Relaxed point defects in CuGaTe2 (I-42d)

Each is one defect in a periodic cell, named by the atoms that it adds and removes. Nearby atoms may have rearranged, and its site needn't be the most stable one. Unless it was free, the lattice is the bulk crystal's, which may come from another functional.

Ga in place of one Te atom (Cu12Ga13Te23, charge -1), loosely relaxed in r2SCAN:
48
Lattice="3.0159 -9.0478 -6.0086 3.0159 9.0478 -6.0086 9.0478 -3.0159 6.0086" pbc="T T T"
Cu 6.078 -2.983 -9.022
Cu 5.919 3.011 -8.978
Te 4.582 -4.429 -7.534
Te 7.605 -1.589 -7.503
Te 4.552 1.498 -7.493
Cu 3.077 -3.002 -6.038
Cu 9.093 -3.039 -6.004
Cu 14.958 -2.971 -6.021
Ga 6.098 -0.081 -5.994
Cu 3.053 3.009 -6.01
Ga 5.827 -6.182 -5.807
Ga 4.181 -7.622 -4.592
Te 7.626 -4.547 -4.542
Te 13.627 -4.546 -4.529
Te 4.476 -1.514 -4.471
Te 10.521 -1.505 -4.515
Te 7.628 1.511 -4.516
Te 4.489 4.531 -4.525
Ga 5.806 -8.775 -3.087
Cu 9.048 -6.024 -2.996
Ga 6.097 -3.057 -3.039
Ga 12.07 -3.035 -3.024
Cu 3.057 0.025 -2.975
Cu 9.065 0.001 -3.009
Ga 6.026 2.986 -2.997
Te 10.534 -10.602 -1.593
Te 4.562 -4.648 -1.557
Te 7.578 -7.497 -1.491
Te 10.572 -4.588 -1.501
Te 7.547 -1.444 -1.504
Te 10.588 1.441 -1.511
Te 4.513 1.493 -1.456
Te 7.567 4.578 -1.531
Te 1.517 -1.364 -1.437
Ga 9.081 -9.045 -0.021
Cu 6.086 -6.04 -0.009
Ga 3.063 -3.015 -0.01
Ga 9.075 -3.001 -0.004
Cu 6.012 -0.03 -0.015
Ga 9.029 2.99 -0.004
Te 10.679 -7.528 1.472
Te 7.493 -4.51 1.499
Te 10.647 -1.496 1.509
Te 4.512 -1.445 1.508
Te 7.453 1.492 1.492
Cu 5.986 -2.998 2.934
Ga 9.097 -5.992 3.034
Ga 9.087 0.067 3.013

Ga in place of one Te atom (Cu12Ga13Te23, charge -3), relaxed in r2SCAN:
48
Lattice="3.0159 -9.0478 -6.0086 3.0159 9.0478 -6.0086 9.0478 -3.0159 6.0086" pbc="T T T"
Cu 6.066 -2.998 -9.007
Te 4.572 -4.452 -7.516
Te 7.608 -1.566 -7.538
Te 4.537 1.568 -7.482
Cu 3.039 -9.037 -5.999
Cu 3.064 -3.022 -6.018
Cu 9.061 -3.02 -6
Ga 6.084 -0.066 -6.043
Cu 3.039 3.033 -5.985
Ga 5.742 -6.281 -5.739
Te 7.6 -4.552 -4.554
Ga 4.044 -7.535 -4.491
Te 13.661 -4.526 -4.538
Te 4.479 -1.505 -4.487
Te 10.54 -1.51 -4.518
Te 7.645 1.5 -4.542
Te 4.512 4.545 -4.518
Ga 5.777 -8.797 -3.315
Cu 2.997 -6.037 -3.031
Cu 9.021 -6.013 -2.983
Ga 6.076 -3.079 -3.033
Ga 12.104 -3.023 -3.006
Cu 3.066 0.031 -2.973
Cu 9.083 0.003 -3.012
Ga 6.049 2.974 -3.002
Te 7.527 -7.535 -1.553
Te 4.523 -4.654 -1.551
Te 10.578 -10.641 -1.52
Te 10.577 -4.59 -1.5
Te 1.521 -1.389 -1.47
Te 7.551 -1.448 -1.517
Te 4.531 1.504 -1.471
Te 10.577 1.464 -1.498
Te 7.569 4.576 -1.507
Ga 9.083 -9.006 -0.049
Cu 6.093 -6.05 -0.045
Ga 3.129 -2.981 -0.02
Ga 9.066 -3.003 -0.004
Cu 6.006 -0.03 -0.023
Ga 9.03 2.99 0.048
Te 10.631 -7.512 1.512
Te 7.465 -4.505 1.475
Te 4.587 -1.477 1.548
Te 10.623 -1.488 1.523
Te 7.428 1.48 1.516
Ga 9.095 -5.981 2.992
Cu 6.04 -3.004 2.997
Ga 9.057 0.052 3.048

Ga in place of one Te atom (Cu12Ga13Te23, charge -2, atomic moments summing to 0.5 μB), relaxed in r2SCAN:
48
Lattice="3.0159 -9.0478 -6.0086 3.0159 9.0478 -6.0086 9.0478 -3.0159 6.0086" pbc="T T T"
Cu 6.073 -2.989 -9.01
Cu 5.973 2.993 -9.029
Te 4.578 -4.441 -7.524
Te 7.609 -1.577 -7.518
Te 4.535 1.541 -7.484
Cu 3.07 -3.011 -6.028
Cu 9.071 -3.034 -5.998
Cu 15.025 -2.997 -6.022
Ga 6.086 -0.07 -6.029
Cu 3.043 3.026 -5.989
Ga 5.793 -6.241 -5.781
Ga 4.103 -7.565 -4.533
Te 7.609 -4.554 -4.544
Te 13.645 -4.537 -4.533
Te 4.482 -1.508 -4.483
Te 10.53 -1.51 -4.517
Te 7.635 1.506 -4.535
Te 4.503 4.541 -4.516
Ga 5.798 -8.786 -3.203
Cu 9.035 -6.017 -2.986
Ga 6.088 -3.064 -3.036
Ga 12.089 -3.03 -3.013
Cu 3.064 0.024 -2.974
Cu 9.074 0.004 -3.016
Ga 6.042 2.98 -3
Te 10.55 -10.616 -1.55
Te 4.542 -4.649 -1.56
Te 7.556 -7.517 -1.517
Te 10.575 -4.588 -1.499
Te 1.526 -1.39 -1.456
Te 7.553 -1.444 -1.514
Te 4.53 1.492 -1.467
Te 10.581 1.453 -1.506
Te 7.566 4.581 -1.517
Ga 9.081 -9.021 -0.023
Cu 6.09 -6.04 -0.028
Ga 3.097 -3.012 -0.013
Ga 9.07 -3.002 -0.004
Cu 6.018 -0.029 -0.016
Ga 9.029 2.992 0.016
Te 10.65 -7.511 1.499
Te 7.478 -4.503 1.493
Te 4.549 -1.468 1.516
Te 10.632 -1.492 1.52
Te 7.445 1.491 1.506
Ga 9.089 -5.986 3.01
Cu 6.007 -2.994 2.967
Ga 9.07 0.059 3.036

Ga in place of one Cu atom (Cu11Ga13Te24, charge +2), loosely relaxed in r2SCAN:
48
Lattice="3.0159 -9.0478 -6.0086 3.0159 9.0478 -6.0086 9.0478 -3.0159 6.0086" pbc="T T T"
Ga 6.032 0.001 -12.003
Cu 6.064 -3.014 -9.002
Ga 9.074 -0.072 -8.957
Cu 5.988 3.034 -9.013
Te 4.517 -4.436 -7.517
Te 7.526 -1.588 -7.479
Te 4.534 1.585 -7.499
Ga 6.09 -5.986 -6.086
Cu 9.039 -3.039 -5.994
Ga 6.026 0.007 -5.986
Cu 3.024 3.02 -6.01
Ga 12.004 0.029 -5.946
Ga 6.075 5.978 -5.944
Te 4.505 -7.485 -4.464
Te 13.579 -4.565 -4.465
Te 7.602 -4.534 -4.491
Te 4.445 -1.508 -4.502
Te 10.449 -1.512 -4.499
Te 7.616 1.512 -4.516
Te 4.447 4.514 -4.497
Ga 11.988 2.99 -3.066
Cu 9.055 -6.034 -3.005
Ga 6.028 -3.007 -3.009
Ga 12.022 -2.943 -2.957
Cu 3.023 0.025 -3.011
Cu 9.023 0.001 -3.003
Ga 6.043 3.001 -3.022
Cu 9.041 5.997 -3.012
Te 10.517 -10.583 -1.543
Te 7.541 -7.467 -1.514
Te 4.514 -4.593 -1.518
Te 10.555 -4.594 -1.515
Te 1.544 -1.484 -1.543
Te 7.527 -1.436 -1.506
Te 4.54 1.43 -1.511
Te 10.558 1.414 -1.519
Te 7.52 4.594 -1.511
Ga 9.007 2.972 -0.087
Cu 6.024 -6.035 -0.015
Cu 12.065 -6.013 -0.004
Ga 9.041 -3.009 -0.031
Cu 6.044 0.006 0.003
Te 10.621 -7.521 1.486
Te 7.455 -4.511 1.468
Te 4.615 -1.502 1.507
Te 10.639 -1.522 1.473
Te 7.476 1.512 1.504
Ga 9.12 0.023 2.941

One Cu vacancy (Cu31Ga32Te64, charge -1), relaxed in r2SCAN:
127
Lattice="0 -12.0637 -12.0173 -12.0637 0 -12.0173 12.0637 0 -12.0173" pbc="T T T"
Te -1.515 -10.501 -31.563
Cu -3.01 -9.058 -30.053
Te -4.461 -10.56 -28.544
Te 1.579 -10.564 -28.547
Te -1.573 -7.543 -28.546
Ga 0.008 -9.049 -27.051
Ga -6.042 -9.062 -27.036
Cu -3.011 -6.035 -27.041
Te -7.552 -10.62 -25.528
Te -1.503 -10.621 -25.539
Te 4.535 -10.626 -25.538
Te -4.528 -7.477 -25.542
Te 1.508 -7.472 -25.534
Te -1.508 -4.586 -25.54
Ga -9.071 -9.061 -23.997
Ga -3.014 -9.045 -24.038
Ga 3.025 -9.049 -24.043
Cu 0 -6.024 -24.038
Ga -2.987 -3.003 -23.998
Te -10.639 -10.618 -22.599
Te -1.419 -1.449 -22.598
Te -4.592 -10.554 -22.534
Te 1.447 -10.554 -22.529
Te 7.483 -10.549 -22.529
Te -7.464 -7.536 -22.536
Te -1.436 -7.543 -22.53
Te 4.594 -7.544 -22.527
Te -4.594 -4.528 -22.536
Te 1.444 -4.505 -22.542
Ga -9.056 -12.024 -21.066
Cu -12.026 -9.1 -21.075
Cu -0.029 -2.97 -21.078
Ga -3.003 -0.047 -21.063
Ga -3.014 -12.062 -21.031
Cu 6.036 -9.052 -21.029
Cu -6.031 -9.046 -21.033
Cu 0.003 -9.049 -21.027
Ga -9.045 -6.044 -21.036
Ga -3.013 -6.022 -21.038
Ga 3.006 -6.023 -21.048
Cu -6.029 -3.021 -21.032
Te -7.53 -10.493 -19.522
Te -1.505 -10.493 -19.519
Te 4.519 -10.487 -19.52
Te -10.557 -7.627 -19.544
Te -4.514 -7.605 -19.53
Te 1.513 -7.601 -19.526
Te 7.547 -7.607 -19.528
Te -7.547 -4.46 -19.527
Te 4.523 -4.463 -19.527
Te -1.501 -4.438 -19.545
Te -4.532 -1.575 -19.52
Te 1.52 -1.567 -19.548
Ga 0.004 -0.002 -18.053
Ga -6.016 -12.056 -18.024
Cu -9.044 -9.05 -18.034
Cu -3.015 -9.049 -18.024
Cu 3.011 -9.048 -18.019
Ga -12.05 -6.046 -18.038
Ga -6.029 -6.033 -18.035
Ga -0.007 -6.021 -18.039
Ga 6.038 -6.033 -18.03
Cu -9.046 -3.016 -18.022
Cu -3.013 -3.016 -18.034
Cu 3.018 -3.008 -18.038
Ga -6.043 -0.011 -18.021
Te -4.431 -10.57 -16.505
Te 1.571 -10.549 -16.505
Te -7.601 -7.542 -16.526
Te -1.574 -7.529 -16.528
Te 4.463 -7.537 -16.522
Te -10.487 -4.536 -16.526
Te -4.455 -4.526 -16.526
Te 1.58 -4.523 -16.53
Te 7.61 -4.528 -16.521
Te -7.629 -1.496 -16.503
Te -1.572 -1.502 -16.53
Te 4.467 -1.507 -16.525
Cu -2.963 -12.035 -14.978
Ga -6.017 -9.05 -15.031
Ga -0.043 -9.064 -14.999
Cu -9.04 -6.034 -15.023
Cu -3.018 -6.034 -15.022
Cu 3.016 -6.032 -15.025
Ga -12.018 -3.001 -14.997
Ga -6.041 -3.018 -15.033
Ga -0.001 -3.018 -15.033
Ga 6.048 -3.004 -15.018
Cu -9.097 -0.03 -14.976
Cu -3.016 0 -15.027
Cu 3.021 -0.003 -15.025
Te -1.418 -10.666 -13.452
Te -4.526 -7.478 -13.513
Te 1.511 -7.48 -13.522
Te -7.532 -4.591 -13.514
Te -1.503 -4.594 -13.518
Te 4.53 -4.588 -13.525
Te -4.531 -1.441 -13.523
Te 1.507 -1.445 -13.519
Te 7.556 -1.443 -13.51
Te -10.642 -1.4 -13.45
Ga -2.988 -9.087 -12.069
Ga -9.07 -2.981 -12.071
Cu -6.028 -6.034 -12.015
Cu 0.004 -6.041 -12.019
Cu 6.035 -6.031 -12.026
Ga -3.018 -3.017 -12.027
Ga 3.02 -3.021 -12.018
Cu -6.04 -0.002 -12.019
Cu 0.003 0 -12.019
Cu 6.046 0 -12.017
Te -1.436 -7.564 -10.523
Te -4.585 -4.524 -10.51
Te 1.441 -4.524 -10.511
Te -7.476 -1.519 -10.514
Te -1.44 -1.513 -10.513
Te 4.597 -1.511 -10.514
Ga -3 -6.048 -9.031
Cu -6.029 -3.018 -9.012
Cu 0.001 -3.018 -9.008
Ga 3.02 -0.005 -9.011
Te -1.508 -4.468 -7.508
Te -4.514 -1.579 -7.505
Te 1.508 -1.572 -7.501
Cu -3.003 -3.018 -6.002
Ga 0.003 -0.001 -5.985
Te -1.565 -1.516 -4.489
